Relaxed structures from a DFT study of an O vacancy near the interface of amorphous Al2O3 on amorphous InGaZn4O7

They can include metastable forms and reference structures, such as a clean host or a free molecule. Learned potentials proposed many of the starting structures, and made any amorphous part.

A periodic cell (Al104Ga22In22O309Zn88, charge +2), relaxed in HSE06:
545
Lattice="11 11 0 -11 11 0 0 0 25.5228" pbc="T T T"
Zn 3.578 15.42 0.026
Zn 3.185 4.467 0.093
Al 3.609 12.363 0.056
O -2.452 7.739 0.151
Zn 0.537 12.378 0.165
O 5.523 14.906 0.167
O -2.407 18.808 0.177
Zn 0.569 1.323 0.253
Al -0.276 4.581 0.34
Al -0.288 15.615 0.296
Zn 2.261 18.017 0.346
Zn -0.507 7.91 0.375
Zn -5.89 8.615 0.358
Zn 5.067 8.689 0.399
Zn 2.18 7.113 0.457
Ga -4.339 11.487 0.509
Ga 6.637 11.522 0.51
In -3.403 16.865 0.543
Zn -0.447 18.943 0.482
In -3.415 5.805 0.647
O -3.986 9.723 0.565
O 6.997 9.749 0.591
O -7.773 8.874 0.751
O 3.184 8.908 0.787
O 2.996 5.686 1.448
O -4.976 7.19 1.419
O 5.992 7.186 1.351
Zn -2.393 13.306 1.41
Zn 8.61 13.307 1.432
O 2.997 16.645 1.405
O -6.953 12.981 1.644
O 3.953 12.881 1.706
O -0.578 1.562 1.841
O -0.581 12.582 1.807
O -3.386 14.976 1.954
O -3.235 4.008 2.058
O -0.116 4.489 2.124
O 0.883 7.628 2.09
In -3.248 8.442 2.101
In 7.75 8.433 2.114
O -4.101 12.32 2.137
O 6.863 12.386 2.11
O -0.132 15.492 2.066
O 0.878 18.635 2.098
In 5.704 14.216 2.278
Zn 4.514 6.51 2.414
O -2.419 17.519 2.446
Zn 4.464 17.53 2.384
O -2.29 6.607 2.547
Zn 1.331 5.737 2.615
Zn -8.596 8.959 2.607
In -5.253 14.097 2.568
Zn 1.361 16.721 2.551
Zn 2.376 8.946 2.654
O -9.285 10.758 2.844
Zn -0.277 10.925 2.807
Zn 10.762 10.893 2.833
O -1.471 9.383 2.933
O -1.455 20.351 2.949
O 1.673 10.715 3.043
Ga -7.928 12.014 2.994
Ga 3.05 11.983 3.066
Zn 0.332 13.824 3.138
Zn 0.326 2.8 3.163
O 4.848 15.887 3.324
O 4.822 4.827 3.362
Zn -0.532 7.706 3.528
In -2.073 4.839 3.644
O -7.211 7.929 3.613
O 3.804 7.906 3.619
O -4.048 9.54 3.648
O 6.958 9.566 3.624
In -2.1 15.845 3.595
Zn -0.44 18.759 3.593
O 2.203 2.499 3.741
O 4.399 11.019 3.839
O -6.598 11.063 3.792
O 2.165 13.474 3.791
Zn -4.648 11.524 3.88
Zn 6.301 11.66 3.858
O 5.55 13.55 4.364
O 1.933 16.493 4.431
O 1.912 5.502 4.477
Zn -5.708 8.891 4.481
Zn 5.295 8.939 4.451
O -5.37 13.429 4.504
Ga -2.343 9.979 4.597
Ga 8.632 10.01 4.584
O -0.815 14.459 4.62
O -0.802 3.394 4.691
In 3.402 14.883 4.657
In 3.31 3.906 4.772
O -0.733 11.157 4.791
O 10.277 11.165 4.785
Zn -5.265 5.714 4.863
O 0.903 8.38 4.851
Zn -5.269 16.702 4.889
O 0.927 19.412 4.904
O -1.05 6.292 5.029
O -1.075 17.341 4.975
Zn 2.597 7.351 5.091
Zn 2.602 18.335 5.081
O -3.432 5.026 5.283
Zn 0.984 10.316 5.268
O 7.668 11.425 5.34
O -3.435 16.001 5.26
Zn -10.084 10.325 5.437
O -3.318 11.355 5.407
O -4.669 7.368 5.589
O 6.347 7.363 5.559
Zn -6.711 11.536 5.688
Zn 4.265 11.474 5.729
In 0.355 15.853 5.713
In 0.336 4.836 5.768
O -2.071 8.595 5.763
O -2.078 19.648 5.783
Ga -2.891 6.851 5.927
Zn 9.414 12.561 5.927
Ga -2.875 17.876 5.898
Zn -1.606 12.453 6.012
O -6.36 15.617 6.125
O 4.622 15.633 6.1
O 5.096 9.745 6.196
O -5.969 9.757 6.196
O 2.416 11.235 6.208
O -8.561 11.27 6.196
In 6.436 14.213 6.191
In -4.517 14.22 6.253
In -0.267 7.923 6.603
In -0.284 18.936 6.641
O 1.828 3.604 6.651
O 1.779 14.601 6.657
O 3.252 18.734 6.848
O 3.249 7.743 6.853
Zn -4.403 10.788 6.946
Zn 6.641 10.812 6.914
O 5.377 12.453 7.026
Zn 1.524 12.671 7.036
Zn 1.544 1.668 7.083
O -5.61 12.446 7.064
O 8.185 13.452 7.144
O -2.788 13.447 7.184
Zn -5.646 8.152 7.276
Zn 5.346 8.16 7.261
O 0.56 6.16 7.432
O 0.731 9.493 7.437
Zn -8.138 9.614 7.408
O 0.552 17.162 7.407
O 0.738 20.534 7.426
Zn 2.776 9.6 7.46
O -0.288 1.485 7.588
O -0.29 12.46 7.609
O -2.261 6.91 7.737
O -2.245 17.926 7.716
Zn 4.699 5.122 8.014
Zn 4.68 16.109 7.99
Zn 2.334 6.8 8.241
O -4.732 15.047 8.228
O 6.251 15.036 8.192
Zn 2.337 17.794 8.233
O -4.27 9.577 8.441
O 6.761 9.635 8.443
Ga 1.977 3.856 8.532
O 5.613 6.765 8.545
Ga 1.964 14.844 8.517
Zn -1.301 2.859 8.552
O -5.405 6.741 8.555
Zn -6.753 12.193 8.606
Zn 4.239 12.19 8.586
Zn -1.269 13.86 8.579
Zn 0.05 10.821 8.657
Zn 0.043 21.85 8.662
Zn -3.986 13.369 8.848
Zn 6.996 13.368 8.814
Zn -3.7 5.622 8.857
O -7.153 10.311 8.939
O 3.84 10.306 8.932
O -8.436 13.141 8.894
O 2.558 13.131 8.886
Zn -3.68 16.64 8.87
Zn -0.764 5.726 8.975
Zn -0.748 16.719 8.97
O 3.116 5.139 9.124
O 3.102 16.129 9.116
In -2.668 8.507 9.17
In 8.331 8.524 9.158
O -2.215 4.464 9.347
O 0.396 4.016 9.41
O 0.394 15.01 9.421
O -2.207 15.473 9.358
O -1.495 10.13 9.692
O 9.516 10.133 9.697
O 2.339 7.763 9.849
O 2.334 18.76 9.841
O 5.689 12.399 9.941
O -5.301 12.4 9.956
Zn -5.304 10.229 10.104
Zn 5.703 10.245 10.098
O -2.419 13.046 10.099
O 8.564 13.04 10.082
O -0.556 7.138 10.274
O -9.821 10.976 10.257
O 1.177 10.966 10.259
O -0.549 18.138 10.263
O -3.463 7.079 10.429
Zn -5.472 7.269 10.415
Zn 5.536 7.282 10.412
O -3.454 18.092 10.421
In -8.152 9.613 10.696
In 2.854 9.617 10.706
Ga -2.426 11.371 10.832
Ga 8.571 11.372 10.831
In -8.848 12.694 10.987
In 2.148 12.694 10.979
Ga -2.576 3.674 11.117
Ga 1.086 7.273 11.066
Ga -2.566 14.683 11.129
Ga 1.09 18.268 11.065
O -6.244 8.836 11.248
O 4.766 8.845 11.249
Zn 3.469 16.099 11.244
Zn 3.474 5.104 11.256
Zn 0.409 4.4 11.384
Zn -0.209 9.976 11.412
O -3.808 10.359 11.352
O 7.194 10.36 11.362
Ga -5.589 13.474 11.407
Ga 5.404 13.467 11.403
O -4.386 14.893 11.369
O 6.606 14.888 11.359
Zn 0.414 15.399 11.395
Zn -0.207 20.982 11.413
O -7.292 14.181 11.493
O 3.703 14.177 11.491
Zn -2.018 6.954 11.746
Zn -2.006 17.956 11.739
O -1.397 4.929 11.842
O -7.516 11.316 11.824
O 3.481 11.319 11.828
O -1.391 15.943 11.853
O 1.708 5.775 12.043
O -6.057 6.135 11.956
O 4.953 6.142 11.951
O 1.708 16.775 12.049
O 1.201 19.815 12.047
O 1.203 8.817 12.053
O 0.735 2.66 12.155
O -1.209 11.421 12.186
O 9.795 11.431 12.179
O 0.731 13.655 12.157
O -1.587 8.652 12.654
O -1.588 19.649 12.66
Zn -4.53 5.292 12.783
Zn -4.526 16.299 12.792
O -2.538 2.634 12.896
O -2.528 13.639 12.896
Zn -6.265 7.845 12.988
Zn 4.737 7.848 12.988
Zn -3.247 9.582 13.028
Zn 7.753 9.579 13.036
Ga -0.807 1.982 13.131
O -5.365 12.634 13.14
O 5.634 12.626 13.138
Ga -0.802 12.972 13.131
Al -6.879 11.534 13.423
Al 4.117 11.537 13.428
O -2.999 6.233 13.613
O -2.997 17.231 13.628
Zn 0.025 8.587 13.702
Zn 0.03 19.576 13.699
Zn -1.33 5.283 13.795
Zn -1.328 16.279 13.806
O 3.009 7.541 13.874
O 3.008 18.536 13.883
Al 2.009 6.079 14.017
Al 2.009 17.075 14.039
Zn 1.577 2.692 14.143
O -4.653 8.326 14.106
O 6.336 8.305 14.131
Ga -3.874 13.418 14.117
Ga 7.116 13.419 14.12
Zn -6.679 14.252 14.084
Zn 4.312 14.256 14.095
O 2.745 4.442 14.217
O 0.225 6.67 14.224
Zn 1.569 13.694 14.162
O 2.727 15.434 14.238
O 0.225 17.667 14.239
O -6.766 9.986 14.336
O 4.229 9.987 14.344
O -7.803 12.663 14.296
O 3.193 12.667 14.3
O 6.186 15.063 14.344
O 0.204 1.247 14.421
O -0.455 3.734 14.385
O 0.205 12.247 14.428
O -0.456 14.732 14.405
O -4.802 15.064 14.352
O -3.783 10.641 14.607
O 7.214 10.614 14.626
O 1.242 20.627 14.849
Al -8.138 8.925 14.941
Al 2.858 8.921 14.944
O 1.243 9.631 14.858
Al -3.427 7.312 14.972
Al -3.422 18.307 14.986
Al -5.201 9.758 15.25
Al 5.785 9.748 15.264
Al -10.633 11.001 15.559
Al 0.374 11.008 15.574
O -1.953 7.823 15.839
O -3.193 12.888 15.768
O 7.792 12.873 15.775
O -1.96 18.832 15.855
O 4.377 5.707 15.997
O 1.834 6.02 15.969
Al 0.193 6.712 16.045
O -1.281 10.422 15.966
O 9.718 10.423 15.978
Al -2.868 11.179 15.978
Al 8.124 11.167 15.993
O 4.348 16.696 16.009
O 1.823 17.014 15.997
Al -0.23 3.782 16.099
Al 2.971 4.455 16.12
Al -0.245 14.777 16.122
Al 2.961 15.447 16.149
Al -5.099 15.759 16.067
Al 5.895 15.777 16.058
Al 0.185 17.704 16.061
O 1.504 3.265 16.242
O -4.18 6.373 16.232
O -6.412 14.249 16.165
O 4.595 14.249 16.172
O 1.491 14.272 16.278
O -4.106 17.343 16.285
O -5.667 11.156 16.548
O -0.887 5.422 16.582
O -7.806 8.42 16.585
O 3.188 8.403 16.587
O 5.33 11.155 16.567
O -0.916 16.422 16.592
O -4.621 8.902 16.698
O 6.327 8.876 16.717
O -3.603 4.156 16.975
Al -1.268 8.96 16.963
O -3.628 15.133 17.016
Al -1.266 19.962 16.978
O 0.331 8.184 17.067
O -10.099 11.539 17.063
O 0.903 11.556 17.076
Al -6.171 12.77 17.094
Al 4.844 12.782 17.112
O 0.33 19.182 17.073
O -1.147 2.883 17.228
O -1.151 13.868 17.256
Al 3.514 6.514 17.377
Al 3.516 17.501 17.404
Al 1.622 2 17.501
Al -2.448 5.366 17.529
Al 1.614 13.015 17.546
Al -3.039 13.514 17.53
Al 7.972 13.542 17.513
Al -2.5 16.393 17.509
O -3.263 11.028 17.725
O 7.738 10.961 17.734
Al -4.568 7.457 17.79
Al 6.428 7.462 17.82
Al 1.918 8.646 17.821
Al 1.924 19.65 17.805
O 3.065 4.755 17.895
O -7.723 12.51 17.923
O 3.286 12.545 17.946
O 3.078 15.74 17.932
Al -4.916 10.244 17.968
Al 6.073 10.229 17.981
O -4.847 13.316 18.199
O 6.178 13.327 18.208
O 5.034 6.548 18.428
O -5.972 6.568 18.434
O -3.21 6.593 18.563
O 2.426 7.197 18.615
O -3.209 17.617 18.621
O 2.427 18.213 18.625
O -1.524 9.427 18.663
O -1.538 20.365 18.692
O -8.827 10.02 18.841
O 2.213 10.031 18.823
O 1.095 2.949 18.89
O 1.088 13.952 18.949
Al -0.8 3.063 19.078
O -1.83 4.562 19.088
O -4.998 8.823 19.074
O 5.993 8.81 19.108
O -2.216 12.899 19.104
O 8.806 12.875 19.058
Al -0.817 14.077 19.099
O -1.858 15.573 19.09
Al -2.06 11.136 19.229
Al 8.936 11.112 19.232
Al -7.699 11.317 19.233
Al 3.32 11.333 19.231
O -5.937 11.112 19.314
O 5.076 11.114 19.321
Al 2.477 4.188 19.415
Al 2.528 15.198 19.48
Al -5.308 14.092 19.681
Al 5.753 14.108 19.709
Al -0.994 8.496 20.049
O -7.09 14.135 20.028
O 1.158 16.314 20.049
O -4.54 4.7 20.056
O 1.14 5.277 20.073
Al -2.807 5.617 20.14
Al -5.801 5.941 20.072
Al 5.165 5.958 20.075
O 0.731 8.405 20.128
O 3.959 14.126 20.103
O -4.58 15.686 20.124
Al -2.841 16.607 20.137
Al -1.033 19.406 20.072
O -0.315 11.249 20.247
O 0.695 19.385 20.192
Al 2.03 6.96 20.318
O 10.642 11.227 20.269
Al 2.04 17.975 20.329
Al -9.861 10.13 20.412
Al 1.186 10.135 20.404
O -1.664 6.991 20.461
O -3.25 10.805 20.545
O 3.543 5.64 20.608
Al -5.949 8.656 20.556
Al 5.041 8.655 20.592
O 7.747 10.842 20.555
O 3.581 16.592 20.639
O -1.651 17.873 20.615
O -8.586 11.412 20.777
Al -4.904 11.357 20.834
O 2.45 11.416 20.773
Al 6.092 11.351 20.831
O -0.437 3.002 20.919
O -7.68 8.352 20.969
O 3.309 8.368 20.974
O -0.489 14.045 20.964
O -5.142 13.079 21.114
O 5.915 13.071 21.136
O 5.845 7.15 21.236
O -5.148 7.167 21.187
Al 0.601 4.323 21.414
Al 0.593 15.369 21.376
O -1.465 9.175 21.639
O -5.704 10.003 21.649
Al -0.241 12.419 21.646
O -1.601 20.137 21.605
Al -0.247 1.411 21.663
O 5.319 9.997 21.675
Al 4.285 13.641 21.832
Al -6.828 13.682 21.785
O 2.276 3.729 22.019
O -2.598 5.533 22.022
O 2.184 14.776 22.029
O 1.822 6.667 22.124
O -2.903 16.432 22.096
O 1.854 17.666 22.135
Al -1.966 7.283 22.182
Al -2.595 10.458 22.202
Al 8.409 10.524 22.208
O 0.967 10.052 22.346
Al -1.994 18.399 22.261
O -10.103 10.123 22.373
Al 3.309 5.388 22.459
O -1.721 12.064 22.523
O 9.248 12.142 22.537
O -6.164 15.195 22.542
Al 3.29 16.349 22.498
Al -8.651 11.335 22.565
Al 2.36 11.323 22.556
Al -8.001 8.082 22.736
Al 2.929 8.114 22.736
O -7.067 12.2 22.755
O 3.968 12.162 22.755
O 4.716 15.086 22.819
O 1.079 1.65 22.934
O 1.088 12.616 22.906
Al -4.464 15.573 22.857
O -0.217 15.932 22.86
O -0.177 4.756 22.963
O -3.364 7.931 22.986
O -4.152 11.32 22.97
O 6.853 11.328 23.022
Al -5.018 7.215 23.067
O 7.604 7.853 23.141
O -6.781 6.835 23.17
O 4.166 6.882 23.169
Al 5.896 7.29 23.167
O -3.255 14.312 23.216
Al -2.021 4.565 23.334
O -0.567 7.479 23.28
Al -0.387 9.307 23.347
Al -1.888 15.515 23.294
O -0.561 18.552 23.301
Al -5.913 10.581 23.364
Al 5.066 10.608 23.385
O 7.562 14.381 23.407
Al -0.353 20.351 23.446
O -7.735 9.875 23.458
O 3.25 9.878 23.487
Al -3.059 12.608 23.532
Al 0.836 6.366 23.649
Al 7.908 12.665 23.564
Al 0.839 17.409 23.636
Al 1.694 3.255 23.733
Al 1.684 14.258 23.743
O -2.047 9.934 23.884
O 8.973 9.948 23.871
O 2.26 5.102 24.01
Al 6.047 15.222 23.999
O -5.237 8.875 24.076
O 5.736 8.91 24.111
O 2.274 16.102 24.069
O -4.447 5.881 24.204
O 1.93 7.887 24.229
O -4.596 16.754 24.178
O 1.938 18.92 24.203
Al -3.306 8.877 24.534
Al 7.701 8.937 24.587
O -7.78 13.866 24.693
O 3.018 13.753 24.773
Al -8.839 9.628 24.996
Al 2.102 9.613 24.992
O 0.361 14.192 25.002
O -1.883 4.703 25.118
O 0.283 9.552 25.063
O -5.916 11.441 25.058
O 5.041 11.437 25.089
O -1.898 15.753 25.059
O 0.335 20.608 25.128
O 0.572 3.188 25.175
O -3.027 12.523 25.262
O 8.029 12.473 25.284
O 0.37 6.152 25.422
O -8.764 11.414 25.426
O 0.355 17.189 25.398
O 2.152 11.355 25.498
Al -7.313 12.414 25.505
